Relaxed surfaces of AgPt4 (I4/m)

Miller indices refer to the conventional cell with roughly a = 6.3 Å, c = 4.0 Å. A slab's termination, or an adsorbate's site, needn't be the most stable one. Unless it was free, the lattice is the bulk crystal's, which may come from another functional.

A (121) slab (4 Ag and 16 Pt atoms), relaxed in RPBE:
20
Lattice="4.9596 0 0 2.3314 7.0708 0 0 0 21.4407" pbc="T T F"
Ag 4.164 1.557 6.939
Pt 1.671 0.131 7.303
Pt 1.683 2.967 7.297
Pt 4.134 4.426 7.252
Pt 6.589 5.713 7.299
Pt 3.354 0.146 9.483
Pt 0.811 1.462 9.56
Pt 3.266 2.893 9.561
Ag 5.74 4.32 9.612
Pt 3.26 5.695 9.582
Ag 7.288 7.063 11.829
Pt 2.471 1.42 11.88
Pt 4.926 2.85 11.881
Pt 4.808 5.689 11.859
Pt 2.383 4.167 11.958
Pt 4.054 1.346 14.144
Pt 4.066 4.182 14.138
Pt 6.439 5.67 14.142
Pt 3.934 6.957 14.189
Ag 1.573 2.756 14.501

A (121) slab with H added as an adsorbate (8 Ag, 1 H and 32 Pt atoms), relaxed in RPBE with the first 20 atoms held:
41
Lattice="-2.6283 7.0708 0 -9.9192 0 0 0 0 21.4407" pbc="T T F"
Ag -5.755 1.557 5.689
Ag -0.795 1.557 5.689
Pt -8.237 2.967 6.047
Pt -3.277 2.967 6.047
Pt -10.744 4.426 6.002
Pt -5.785 4.426 6.002
Pt -8.29 5.713 6.049
Pt -3.33 5.713 6.049
Pt -8.249 0.131 6.053
Pt -3.289 0.131 6.053
Pt -6.565 0.146 8.233
Pt -1.606 0.146 8.233
Pt -9.109 1.462 8.31
Pt -4.149 1.462 8.31
Pt -6.653 2.893 8.311
Pt -1.693 2.893 8.311
Pt -11.619 5.695 8.332
Pt -6.659 5.695 8.332
Ag -9.139 4.32 8.362
Ag -4.179 4.32 8.362
Ag -9.919 0.009 10.59
Pt -7.447 1.423 10.628
Pt -2.477 1.426 10.635
Pt -9.963 2.855 10.641
Pt -4.985 2.854 10.628
Pt -10.072 5.683 10.617
Pt -5.102 5.692 10.604
Ag -7.588 7.066 10.575
Pt -7.53 4.172 10.705
Pt -2.561 4.179 10.697
Pt -5.841 1.349 12.893
Pt -5.831 4.19 12.89
Pt -8.403 5.68 12.897
Pt -3.456 5.667 12.889
Pt -10.91 6.959 12.943
Pt -5.966 6.959 12.933
Pt -0.86 1.296 12.982
Pt -10.787 4.226 12.954
Ag -8.301 2.765 13.234
Ag -3.383 2.757 13.225
H -10.891 2.789 13.928

A (121) slab with H added as an adsorbate (8 Ag, 1 H and 32 Pt atoms), relaxed in RPBE with the first 20 atoms held:
41
Lattice="-2.6283 7.0708 0 -9.9192 0 0 0 0 21.4407" pbc="T T F"
Ag -5.755 1.557 5.689
Ag -0.795 1.557 5.689
Pt -8.237 2.967 6.047
Pt -3.277 2.967 6.047
Pt -10.744 4.426 6.002
Pt -5.785 4.426 6.002
Pt -8.29 5.713 6.049
Pt -3.33 5.713 6.049
Pt -8.249 0.131 6.053
Pt -3.289 0.131 6.053
Pt -6.565 0.146 8.233
Pt -1.606 0.146 8.233
Pt -9.109 1.462 8.31
Pt -4.149 1.462 8.31
Pt -6.653 2.893 8.311
Pt -1.693 2.893 8.311
Pt -11.619 5.695 8.332
Pt -6.659 5.695 8.332
Ag -9.139 4.32 8.362
Ag -4.179 4.32 8.362
Ag -4.967 0.006 10.572
Pt -7.455 1.434 10.631
Pt -2.498 1.429 10.628
Pt -9.948 2.863 10.636
Pt -5 2.865 10.649
Pt -10.069 5.695 10.604
Pt -5.125 5.676 10.629
Ag -2.645 7.07 10.576
Pt -7.515 4.186 10.704
Pt -2.578 4.18 10.711
Pt -5.855 1.341 12.892
Pt -0.898 1.372 12.895
Pt -10.81 4.204 12.893
Pt -8.425 5.671 12.878
Pt -3.462 5.7 12.903
Pt -10.938 6.979 12.926
Pt -5.974 6.995 12.928
Pt -5.875 4.226 13.008
Ag -3.388 2.785 13.247
Ag -8.341 2.769 13.253
H -5.783 4.081 14.56

A (121) slab with H added as an adsorbate (8 Ag, 1 H and 32 Pt atoms), relaxed in RPBE with the first 20 atoms held:
41
Lattice="-2.6283 7.0708 0 -9.9192 0 0 0 0 21.4407" pbc="T T F"
Ag -5.755 1.557 5.689
Ag -0.795 1.557 5.689
Pt -8.237 2.967 6.047
Pt -3.277 2.967 6.047
Pt -10.744 4.426 6.002
Pt -5.785 4.426 6.002
Pt -8.29 5.713 6.049
Pt -3.33 5.713 6.049
Pt -8.249 0.131 6.053
Pt -3.289 0.131 6.053
Pt -6.565 0.146 8.233
Pt -1.606 0.146 8.233
Pt -9.109 1.462 8.31
Pt -4.149 1.462 8.31
Pt -6.653 2.893 8.311
Pt -1.693 2.893 8.311
Pt -11.619 5.695 8.332
Pt -6.659 5.695 8.332
Ag -9.139 4.32 8.362
Ag -4.179 4.32 8.362
Ag -4.956 0.001 10.582
Ag -0.003 0.004 10.596
Pt -7.446 1.432 10.627
Pt -2.483 1.423 10.629
Pt -9.952 2.861 10.632
Pt -4.986 2.858 10.63
Pt -10.067 5.7 10.603
Pt -5.107 5.695 10.625
Pt -7.531 4.178 10.7
Pt -2.567 4.176 10.699
Pt -5.856 1.364 12.898
Pt -0.871 1.414 12.924
Pt -10.801 4.221 12.895
Pt -5.852 4.187 12.889
Pt -8.425 5.677 12.896
Pt -3.42 5.653 12.917
Pt -10.896 6.989 12.944
Pt -6.022 6.983 12.975
Ag -3.382 2.786 13.24
Ag -8.328 2.785 13.259
H -1.696 0.044 13.775

A (121) slab with S added as an adsorbate (8 Ag, 32 Pt and 1 S atoms), relaxed in RPBE with the first 20 atoms held:
41
Lattice="-2.6283 7.0708 0 -9.9192 0 0 0 0 21.4407" pbc="T T F"
Ag -5.755 1.557 5.689
Ag -0.795 1.557 5.689
Pt -8.237 2.967 6.047
Pt -3.277 2.967 6.047
Pt -10.744 4.426 6.002
Pt -5.785 4.426 6.002
Pt -8.29 5.713 6.049
Pt -3.33 5.713 6.049
Pt -8.249 0.131 6.053
Pt -3.289 0.131 6.053
Pt -6.565 0.146 8.233
Pt -1.606 0.146 8.233
Pt -9.109 1.462 8.31
Pt -4.149 1.462 8.31
Pt -6.653 2.893 8.311
Pt -1.693 2.893 8.311
Pt -11.619 5.695 8.332
Pt -6.659 5.695 8.332
Ag -9.139 4.32 8.362
Ag -4.179 4.32 8.362
Pt -7.43 1.42 10.619
Pt -2.473 1.446 10.634
Pt -4.978 2.844 10.628
Pt -9.948 2.857 10.605
Pt -10.059 5.706 10.634
Pt -5.072 5.693 10.628
Ag -7.572 7.062 10.562
Ag -9.903 0.012 10.658
Pt -7.5 4.17 10.679
Pt -2.585 4.2 10.717
Pt -5.811 1.346 12.879
Pt -10.754 4.182 12.854
Pt -5.829 4.198 12.895
Pt -8.337 5.618 12.873
Pt -5.99 6.989 12.924
Pt -0.977 1.459 12.974
Pt -3.46 5.627 13.02
Pt -10.748 6.922 13.079
Ag -8.287 2.756 13.202
Ag -3.408 2.787 13.279
S -9.886 0.101 14.472

A (121) slab with S added as an adsorbate (8 Ag, 32 Pt and 1 S atoms), relaxed in RPBE with the first 20 atoms held:
41
Lattice="-2.6283 7.0708 0 -9.9192 0 0 0 0 21.4407" pbc="T T F"
Ag -5.755 1.557 5.689
Ag -0.795 1.557 5.689
Pt -8.237 2.967 6.047
Pt -3.277 2.967 6.047
Pt -10.744 4.426 6.002
Pt -5.785 4.426 6.002
Pt -8.29 5.713 6.049
Pt -3.33 5.713 6.049
Pt -8.249 0.131 6.053
Pt -3.289 0.131 6.053
Pt -6.565 0.146 8.233
Pt -1.606 0.146 8.233
Pt -9.109 1.462 8.31
Pt -4.149 1.462 8.31
Pt -6.653 2.893 8.311
Pt -1.693 2.893 8.311
Pt -11.619 5.695 8.332
Pt -6.659 5.695 8.332
Ag -9.139 4.32 8.362
Ag -4.179 4.32 8.362
Ag -4.944 0.013 10.588
Ag -0.013 0.005 10.622
Pt -7.454 1.447 10.623
Pt -2.477 1.434 10.619
Pt -9.95 2.864 10.647
Pt -4.979 2.869 10.631
Pt -10.059 5.713 10.596
Pt -5.112 5.701 10.643
Pt -7.524 4.197 10.698
Pt -2.564 4.201 10.696
Pt -5.859 1.39 12.881
Pt -5.844 4.199 12.88
Pt -10.777 4.254 12.877
Pt -8.428 5.696 12.889
Pt -10.854 7.028 12.945
Pt -0.81 1.503 12.956
Pt -3.346 5.589 12.972
Pt -6.087 7.04 13.056
Ag -3.379 2.794 13.22
Ag -8.292 2.832 13.291
S -4.269 7.061 14.428
